Relaxed structures: P63/mmc WB2(0001) on P63/mmc RhTe(10-11)

14 cells of WB2(0001) on 4 of RhTe(10-11), with [5-4-10] along [1-210]; the film is strained by +0.7% and −3.2% in the plane and +0.8% along its normal. The learned potential PET-MAD placed the film on the substrate, for up to three pairs of terminations. DFT then relaxed up to 6 Å on each side of the interface, with the rest of the substrate held and the rest of the film rigid, and the same atoms of each slab alone.

The interface (112 B, 32 Rh, 32 Te and 56 W atoms), relaxed in r2SCAN+rVV10:
232
Lattice="-8.0115 0 0 0 -13.3339 0 0 0 38.4" pbc="T T F"
Te -6.013 -11.173 6.881
Te -2.007 -11.173 6.881
Te -4.01 -4.506 6.881
Te -0.004 -4.506 6.881
Te -6.012 -7.724 7.319
Te -2.006 -7.724 7.319
Te -4.009 -1.057 7.319
Te -0.003 -1.057 7.319
Rh -4.006 -9.421 7.401
Rh 0 -9.421 7.401
Rh -6.008 -2.754 7.401
Rh -2.003 -2.754 7.401
Rh -4.012 -11.998 8.593
Rh -0.006 -11.998 8.593
Rh -6.015 -5.331 8.593
Rh -2.009 -5.331 8.593
Te -4.006 -9.671 9.93
Te 0 -9.671 9.93
Te -6.009 -3.004 9.93
Te -2.003 -3.004 9.93
Rh -6.01 -7.876 10.037
Rh -2.004 -7.876 10.037
Rh -4.007 -1.209 10.037
Rh -0.001 -1.209 10.037
Te -6.013 -12.675 10.286
Te -2.007 -12.675 10.286
Te -4.01 -6.008 10.286
Te -0.004 -6.008 10.286
Rh -6.009 -10.277 11.586
Rh -2.003 -10.277 11.586
Rh -4.006 -3.61 11.586
Rh 0 -3.61 11.586
Te -5.966 -7.864 12.801
Te -1.931 -7.871 12.834
Te -0.03 -1.181 12.81
Te -4.087 -1.221 12.851
Rh -6.078 -12.7 13.001
Rh -7.91 -6.057 13.012
Rh -3.895 -6.068 13.032
Rh -2.11 -12.777 13.114
Te -4.025 -10.908 13.237
Te -0.075 -10.883 13.342
Te -5.95 -4.207 13.33
Te -1.976 -4.186 13.294
Rh -3.965 -8.586 14.551
Rh -7.878 -8.53 14.599
Rh -6.102 -1.854 14.607
Rh -2.392 -1.976 14.794
Te -6.197 -12.74 15.633
Te -7.688 -6.03 15.624
Te -2.44 -12.841 15.728
Te -3.584 -6.262 15.661
Te -0.139 -2.054 16.402
Te -5.961 -9.177 16.494
Te -2.656 -9.48 16.653
Te -3.771 -3.248 16.703
Rh -4.437 -11.374 16.949
Rh -6.281 -3.888 16.926
Rh -0.26 -10.079 16.974
Rh -1.504 -7.234 17.002
Rh -4.366 -0.759 16.961
Rh -5.662 -6.531 17.094
Rh -1.091 -4.419 17.102
Rh -0.273 -12.788 17.153
W -1.565 -11.724 19.134
W -6.643 -10.891 19.081
W -0.978 -8.923 19.14
W -3.289 -7.015 19.122
W -0.328 -6.093 19.093
W -7.794 -3.216 19.114
W -4.937 -2.298 19.148
W -2.105 -1.206 19.116
W -4.36 -12.765 19.155
W -3.833 -9.88 19.177
W -6.067 -8.025 19.178
W -5.479 -5.111 19.164
W -2.687 -4.165 19.162
W -7.162 -0.468 19.15
B -7.833 -12.102 20.626
B -2.685 -13.021 20.679
B -4.985 -11.139 20.685
B -2.137 -10.152 20.689
B -7.28 -9.245 20.655
B -4.41 -8.271 20.692
B -1.539 -7.299 20.653
B -6.673 -6.38 20.676
B -3.815 -5.422 20.692
B -0.962 -4.468 20.657
B -6.125 -3.523 20.695
B -3.245 -2.555 20.658
B -0.392 -1.606 20.656
B -5.527 -0.667 20.701
B -4.383 -12.738 21.322
B -1.518 -11.774 21.285
B -6.682 -10.847 21.259
B -3.826 -9.876 21.325
B -0.961 -8.915 21.3
B -6.113 -7.984 21.312
B -3.242 -7.016 21.282
B -0.365 -6.067 21.274
B -5.524 -5.12 21.324
B -2.655 -4.163 21.303
B -7.823 -3.217 21.288
B -4.947 -2.27 21.31
B -2.089 -1.29 21.256
B -7.238 -0.361 21.291
W -2.681 -13.042 22.911
W -7.836 -12.09 22.896
W -4.984 -11.129 22.905
W -2.119 -10.176 22.915
W -7.27 -9.242 22.909
W -4.403 -8.28 22.924
W -1.541 -7.317 22.898
W -6.692 -6.377 22.917
W -3.828 -5.42 22.922
W -0.966 -4.468 22.896
W -6.125 -3.509 22.908
W -3.254 -2.562 22.907
W -0.402 -1.613 22.906
W -5.539 -0.661 22.92
B -4.408 -12.718 24.532
B -6.118 -12.405 24.532
B -1.547 -11.766 24.532
B -3.256 -11.453 24.532
B -6.697 -10.813 24.532
B -0.395 -10.501 24.532
B -3.836 -9.861 24.532
B -5.545 -9.548 24.532
B -0.974 -8.908 24.532
B -2.684 -8.596 24.532
B -6.125 -7.956 24.532
B -7.834 -7.643 24.532
B -3.263 -7.004 24.532
B -4.973 -6.691 24.532
B -0.402 -6.051 24.532
B -2.112 -5.738 24.532
B -5.552 -5.099 24.532
B -7.262 -4.786 24.532
B -2.691 -4.146 24.532
B -4.401 -3.833 24.532
B -7.841 -3.194 24.532
B -1.54 -2.881 24.532
B -4.98 -2.242 24.532
B -6.69 -1.929 24.532
B -2.119 -1.289 24.532
B -3.829 -0.976 24.532
B -7.269 -0.337 24.532
B -0.967 -0.024 24.532
W -2.685 -13.04 26.151
W -7.835 -12.088 26.151
W -4.974 -11.135 26.151
W -2.113 -10.183 26.151
W -7.263 -9.23 26.151
W -4.402 -8.278 26.151
W -1.54 -7.325 26.151
W -6.691 -6.373 26.151
W -3.829 -5.421 26.151
W -0.968 -4.468 26.151
W -6.118 -3.516 26.151
W -3.257 -2.563 26.151
W -0.396 -1.611 26.151
W -5.546 -0.658 26.151
B -4.386 -12.73 27.713
B -1.524 -11.777 27.713
B -6.675 -10.825 27.713
B -3.813 -9.873 27.713
B -0.952 -8.92 27.713
B -6.102 -7.968 27.713
B -3.241 -7.015 27.713
B -0.38 -6.063 27.713
B -5.53 -5.111 27.713
B -2.669 -4.158 27.713
B -7.819 -3.206 27.713
B -4.958 -2.253 27.713
B -2.096 -1.301 27.713
B -7.247 -0.348 27.713
B -2.686 -13.038 28.36
B -7.837 -12.086 28.36
B -4.975 -11.133 28.36
B -2.114 -10.181 28.36
B -7.264 -9.229 28.36
B -4.403 -8.276 28.36
B -1.542 -7.324 28.36
B -6.692 -6.371 28.36
B -3.831 -5.419 28.36
B -0.969 -4.466 28.36
B -6.12 -3.514 28.36
B -3.259 -2.562 28.36
B -0.397 -1.609 28.36
B -5.548 -0.657 28.36
W -4.382 -12.734 29.955
W -1.521 -11.781 29.955
W -6.671 -10.829 29.955
W -3.81 -9.877 29.955
W -0.949 -8.924 29.955
W -6.099 -7.972 29.955
W -3.238 -7.019 29.955
W -0.376 -6.067 29.955
W -5.527 -5.115 29.955
W -2.666 -4.162 29.955
W -7.816 -3.21 29.955
W -4.955 -2.257 29.955
W -2.093 -1.305 29.955
W -7.244 -0.353 29.955
B -6.102 -12.413 31.547
B -3.24 -11.461 31.547
B -0.379 -10.508 31.547
B -5.529 -9.556 31.547
B -2.668 -8.603 31.547
B -7.819 -7.651 31.547
B -4.957 -6.699 31.547
B -2.096 -5.746 31.547
B -7.246 -4.794 31.547
B -4.385 -3.841 31.547
B -1.524 -2.889 31.547
B -6.674 -1.937 31.547
B -3.813 -0.984 31.547
B -0.952 -0.032 31.547
B -2.659 -13.054 31.555
B -7.81 -12.101 31.555
B -4.948 -11.149 31.555
B -2.087 -10.197 31.555
B -7.237 -9.244 31.555
B -4.376 -8.292 31.555
B -1.515 -7.339 31.555
B -6.665 -6.387 31.555
B -3.804 -5.434 31.555
B -0.943 -4.482 31.555
B -6.093 -3.53 31.555
B -3.232 -2.577 31.555
B -0.37 -1.625 31.555
B -5.521 -0.672 31.555

The strained slab of P63/mmc WB2(0001) alone (112 B and 56 W atoms), relaxed in r2SCAN+rVV10:
168
Lattice="-8.0115 0 0 0 -13.3339 0 0 0 25.6" pbc="T T F"
W -4.383 -12.737 6.586
W -1.522 -11.784 6.586
W -6.672 -10.832 6.586
W -3.811 -9.879 6.586
W -0.95 -8.927 6.586
W -6.1 -7.975 6.586
W -3.239 -7.022 6.586
W -0.378 -6.07 6.586
W -5.528 -5.117 6.586
W -2.667 -4.165 6.586
W -7.817 -3.213 6.586
W -4.956 -2.26 6.586
W -2.095 -1.308 6.586
W -7.245 -0.355 6.586
B -2.691 -13.04 8.09
B -7.841 -12.087 8.09
B -4.98 -11.135 8.09
B -2.119 -10.183 8.09
B -7.269 -9.23 8.09
B -4.408 -8.278 8.09
B -1.546 -7.325 8.09
B -6.697 -6.373 8.09
B -3.836 -5.42 8.09
B -0.974 -4.468 8.09
B -6.125 -3.516 8.09
B -3.263 -2.563 8.09
B -0.402 -1.611 8.09
B -5.552 -0.658 8.09
B -4.395 -12.731 8.71
B -1.534 -11.779 8.71
B -6.684 -10.826 8.71
B -3.823 -9.874 8.71
B -0.962 -8.922 8.71
B -6.112 -7.969 8.71
B -3.251 -7.017 8.71
B -0.39 -6.064 8.71
B -5.54 -5.112 8.71
B -2.678 -4.16 8.71
B -7.829 -3.207 8.71
B -4.967 -2.255 8.71
B -2.106 -1.302 8.71
B -7.256 -0.35 8.71
W -2.691 -13.041 10.332
W -7.841 -12.088 10.332
W -4.98 -11.136 10.332
W -2.119 -10.184 10.332
W -7.269 -9.231 10.332
W -4.408 -8.279 10.332
W -1.546 -7.326 10.332
W -6.697 -6.374 10.332
W -3.836 -5.421 10.332
W -0.974 -4.469 10.332
W -6.125 -3.517 10.332
W -3.263 -2.564 10.332
W -0.402 -1.612 10.332
W -5.552 -0.659 10.332
B -4.412 -12.718 11.955
B -6.122 -12.406 11.955
B -1.551 -11.766 11.955
B -3.261 -11.453 11.955
B -6.701 -10.814 11.955
B -0.4 -10.501 11.955
B -3.84 -9.861 11.955
B -5.55 -9.548 11.955
B -0.979 -8.909 11.955
B -2.689 -8.596 11.955
B -6.129 -7.956 11.955
B -7.839 -7.644 11.955
B -3.268 -7.004 11.955
B -4.978 -6.691 11.955
B -0.406 -6.051 11.955
B -2.116 -5.739 11.955
B -5.557 -5.099 11.955
B -7.267 -4.786 11.955
B -2.696 -4.147 11.955
B -4.405 -3.834 11.955
B -7.846 -3.194 11.955
B -1.544 -2.881 11.955
B -4.984 -2.242 11.955
B -6.694 -1.929 11.955
B -2.123 -1.289 11.955
B -3.833 -0.977 11.955
B -7.274 -0.337 11.955
B -0.972 -0.024 11.955
W -2.689 -13.04 13.574
W -7.84 -12.088 13.574
W -4.978 -11.135 13.574
W -2.117 -10.183 13.574
W -7.267 -9.231 13.574
W -4.406 -8.278 13.574
W -1.545 -7.326 13.574
W -6.695 -6.373 13.574
W -3.834 -5.421 13.574
W -0.973 -4.468 13.574
W -6.123 -3.516 13.574
W -3.261 -2.564 13.574
W -0.4 -1.611 13.574
W -5.551 -0.659 13.574
B -4.39 -12.73 15.136
B -1.529 -11.778 15.136
B -6.679 -10.825 15.136
B -3.818 -9.873 15.136
B -0.956 -8.92 15.136
B -6.107 -7.968 15.136
B -3.245 -7.016 15.136
B -0.384 -6.063 15.136
B -5.534 -5.111 15.136
B -2.673 -4.158 15.136
B -7.823 -3.206 15.136
B -4.962 -2.253 15.136
B -2.101 -1.301 15.136
B -7.251 -0.349 15.136
B -2.691 -13.039 15.783
B -7.841 -12.086 15.783
B -4.98 -11.134 15.783
B -2.118 -10.181 15.783
B -7.269 -9.229 15.783
B -4.407 -8.276 15.783
B -1.546 -7.324 15.783
B -6.696 -6.372 15.783
B -3.835 -5.419 15.783
B -0.974 -4.467 15.783
B -6.124 -3.514 15.783
B -3.263 -2.562 15.783
B -0.402 -1.61 15.783
B -5.552 -0.657 15.783
W -4.387 -12.734 17.378
W -1.525 -11.782 17.378
W -6.676 -10.829 17.378
W -3.814 -9.877 17.378
W -0.953 -8.925 17.378
W -6.103 -7.972 17.378
W -3.242 -7.02 17.378
W -0.381 -6.067 17.378
W -5.531 -5.115 17.378
W -2.67 -4.162 17.378
W -7.82 -3.21 17.378
W -4.959 -2.258 17.378
W -2.098 -1.305 17.378
W -7.248 -0.353 17.378
B -2.664 -13.054 18.979
B -6.106 -12.413 18.97
B -7.814 -12.102 18.979
B -3.245 -11.461 18.97
B -4.953 -11.149 18.979
B -0.384 -10.509 18.97
B -2.092 -10.197 18.979
B -5.534 -9.556 18.97
B -7.242 -9.245 18.979
B -2.673 -8.604 18.97
B -4.381 -8.292 18.979
B -7.823 -7.651 18.97
B -1.519 -7.34 18.979
B -4.962 -6.699 18.97
B -6.67 -6.387 18.979
B -2.1 -5.746 18.97
B -3.808 -5.435 18.979
B -7.251 -4.794 18.97
B -0.947 -4.482 18.979
B -4.389 -3.842 18.97
B -6.097 -3.53 18.979
B -1.528 -2.889 18.97
B -3.236 -2.578 18.979
B -6.678 -1.937 18.97
B -0.375 -1.625 18.979
B -3.817 -0.984 18.97
B -5.525 -0.673 18.979
B -0.956 -0.032 18.97

The interface (112 B, 32 Rh, 32 Te and 56 W atoms), relaxed in r2SCAN+rVV10:
232
Lattice="-8.0115 0 0 0 -13.3339 0 0 0 38.4" pbc="T T F"
Rh -4.005 -7.092 6.81
Rh 0 -7.092 6.81
Rh -6.008 -0.425 6.81
Rh -2.002 -0.425 6.81
Te -6.003 -11.328 7.469
Te -1.998 -11.328 7.469
Te -8.006 -4.661 7.469
Te -4 -4.661 7.469
Rh -8.004 -9.65 7.968
Rh -3.999 -9.65 7.968
Rh -6.002 -2.983 7.968
Rh -1.996 -2.983 7.968
Te -6.008 -7.872 8.098
Te -2.002 -7.872 8.098
Te -8.011 -1.205 8.098
Te -4.005 -1.205 8.098
Rh -4.011 -12.056 9.313
Rh -0.006 -12.056 9.313
Rh -6.014 -5.389 9.313
Rh -2.009 -5.389 9.313
Te -4.005 -9.69 10.597
Te 0.001 -9.69 10.597
Te -6.008 -3.023 10.597
Te -2.002 -3.023 10.597
Rh -6.009 -7.85 10.78
Rh -2.003 -7.85 10.78
Rh -4.006 -1.183 10.78
Rh 0 -1.183 10.78
Te -6.011 -12.699 11.03
Te -2.006 -12.699 11.03
Te -4.008 -6.032 11.03
Te -0.003 -6.032 11.03
Rh -5.999 -10.279 12.322
Rh -1.984 -10.278 12.317
Rh -4.015 -3.606 12.323
Rh -0.023 -3.618 12.323
Te -4.018 -1.131 13.447
Te -5.996 -7.813 13.498
Te -1.977 -7.815 13.489
Te -0.01 -1.167 13.462
Rh -6.002 -12.72 13.668
Rh -1.977 -12.733 13.674
Rh -4.019 -6.076 13.694
Rh -8.006 -6.044 13.735
Te -3.958 -10.942 14.002
Te -7.979 -10.946 14.064
Te -2.05 -4.301 14.064
Te -6.006 -4.198 14.061
Rh -3.93 -8.568 15.11
Rh -7.994 -8.53 15.117
Rh -2.07 -1.857 15.07
Rh -6.085 -1.68 15.236
Te -5.851 -12.722 16.616
Te -0.04 -5.936 16.649
Te -1.738 -12.88 16.807
Rh -3.685 -11.235 16.775
Te -1.912 -9.233 16.773
Te -4.058 -2.264 16.842
Rh -7.884 -10.983 16.864
Te -4.18 -5.952 16.875
Rh -2.05 -4.251 16.863
Rh -6.207 -4.001 16.912
Te -0.163 -2.328 16.873
Te -5.721 -9.178 17.023
W -3.818 -13.264 19.137
W -6.728 -12.373 19.202
W -1.553 -11.33 19.183
W -4.393 -10.441 19.216
W -4.955 -7.548 19.225
W -2.634 -5.652 19.225
W -5.496 -4.824 19.244
W -0.366 -3.857 19.201
W -6.107 -1.919 19.213
W -0.931 -0.955 19.184
W -7.308 -9.511 19.253
W -2.095 -8.439 19.293
W -7.807 -6.723 19.269
W -3.169 -2.906 19.253
B -2.131 -13.002 20.685
B -5.011 -12.052 20.703
B -7.871 -11.109 20.747
B -2.718 -10.122 20.741
B -5.583 -9.195 20.738
B -6.675 -3.505 20.727
B -1.518 -2.546 20.733
B -4.406 -1.586 20.695
B -7.272 -0.641 20.716
B -0.42 -8.256 20.799
B -3.283 -7.279 20.785
B -6.137 -6.356 20.779
B -0.956 -5.418 20.753
B -3.828 -4.451 20.768
B -3.828 -13.315 21.3
B -1.556 -11.404 21.344
B -6.1 -1.895 21.33
B -0.962 -0.934 21.339
B -6.695 -12.37 21.355
B -4.417 -10.45 21.356
B -7.27 -9.514 21.385
B -2.125 -8.547 21.416
B -4.975 -7.605 21.379
B -7.825 -6.663 21.405
B -2.659 -5.694 21.391
B -5.526 -4.753 21.39
B -0.36 -3.809 21.357
B -3.242 -2.837 21.378
W -2.135 -13.013 22.953
W -4.985 -12.065 22.966
W -7.86 -11.118 22.97
W -2.708 -10.159 22.987
W -5.568 -9.203 22.985
W -0.417 -8.258 23.015
W -3.284 -7.296 22.999
W -6.127 -6.348 23.002
W -0.976 -5.392 22.987
W -3.834 -4.441 22.994
W -6.701 -3.489 22.976
W -1.538 -2.537 22.977
W -4.415 -1.578 22.966
W -7.274 -0.635 22.973
B -0.409 -12.697 24.607
B -6.711 -12.384 24.606
B -3.271 -11.744 24.607
B -1.561 -11.432 24.606
B -6.132 -10.792 24.607
B -4.422 -10.479 24.606
B -0.982 -9.84 24.607
B -7.283 -9.527 24.606
B -3.843 -8.887 24.607
B -2.133 -8.574 24.606
B -6.704 -7.935 24.607
B -4.994 -7.622 24.606
B -1.554 -6.982 24.607
B -7.856 -6.67 24.606
B -4.415 -6.03 24.607
B -2.705 -5.717 24.606
B -7.276 -5.077 24.607
B -5.566 -4.765 24.606
B -2.126 -4.125 24.607
B -0.416 -3.812 24.606
B -4.987 -3.173 24.607
B -3.277 -2.86 24.606
B -7.849 -2.22 24.607
B -6.139 -1.908 24.606
B -2.698 -1.268 24.607
B -0.989 -0.955 24.606
B -5.56 -0.315 24.607
B -3.85 -0.003 24.606
W -2.127 -13.015 26.226
W -4.988 -12.062 26.226
W -7.849 -11.11 26.226
W -2.699 -10.157 26.226
W -5.56 -9.205 26.226
W -0.41 -8.252 26.226
W -3.271 -7.3 26.226
W -6.133 -6.348 26.226
W -0.982 -5.395 26.226
W -3.844 -4.443 26.226
W -6.705 -3.49 26.226
W -1.554 -2.538 26.226
W -4.416 -1.586 26.226
W -7.277 -0.633 26.226
B -3.828 -13.325 27.787
B -6.689 -12.372 27.787
B -1.538 -11.42 27.787
B -4.4 -10.467 27.787
B -7.261 -9.515 27.787
B -2.111 -8.563 27.787
B -4.972 -7.61 27.787
B -7.833 -6.658 27.787
B -2.683 -5.705 27.787
B -5.544 -4.753 27.787
B -0.394 -3.801 27.787
B -3.255 -2.848 27.787
B -6.117 -1.896 27.787
B -0.966 -0.943 27.787
B -2.128 -13.016 28.434
B -4.989 -12.064 28.434
B -7.851 -11.111 28.434
B -2.7 -10.159 28.434
B -5.562 -9.207 28.434
B -0.411 -8.254 28.434
B -3.273 -7.302 28.434
B -6.134 -6.349 28.434
B -0.984 -5.397 28.434
B -3.845 -4.445 28.434
B -6.706 -3.492 28.434
B -1.556 -2.54 28.434
B -4.417 -1.587 28.434
B -7.278 -0.635 28.434
W -3.824 -13.321 30.03
W -6.685 -12.368 30.03
W -1.535 -11.416 30.03
W -4.396 -10.463 30.03
W -7.258 -9.511 30.03
W -2.107 -8.559 30.03
W -4.969 -7.606 30.03
W -7.83 -6.654 30.03
W -2.68 -5.701 30.03
W -5.541 -4.749 30.03
W -0.391 -3.796 30.03
W -3.252 -2.844 30.03
W -6.113 -1.892 30.03
W -0.963 -0.939 30.03
B -2.101 -13.001 31.63
B -0.393 -12.689 31.621
B -4.963 -12.048 31.63
B -3.255 -11.737 31.621
B -7.824 -11.096 31.63
B -6.116 -10.784 31.621
B -2.674 -10.143 31.63
B -0.966 -9.832 31.621
B -5.535 -9.191 31.63
B -3.827 -8.879 31.621
B -0.385 -8.239 31.63
B -6.688 -7.927 31.621
B -3.246 -7.286 31.63
B -1.538 -6.975 31.621
B -6.107 -6.334 31.63
B -4.399 -6.022 31.621
B -0.957 -5.381 31.63
B -7.261 -5.07 31.621
B -3.818 -4.429 31.63
B -2.11 -4.117 31.621
B -6.679 -3.477 31.63
B -4.971 -3.165 31.621
B -1.529 -2.524 31.63
B -7.833 -2.212 31.621
B -4.39 -1.572 31.63
B -2.682 -1.26 31.621
B -7.252 -0.619 31.63
B -5.544 -0.308 31.621
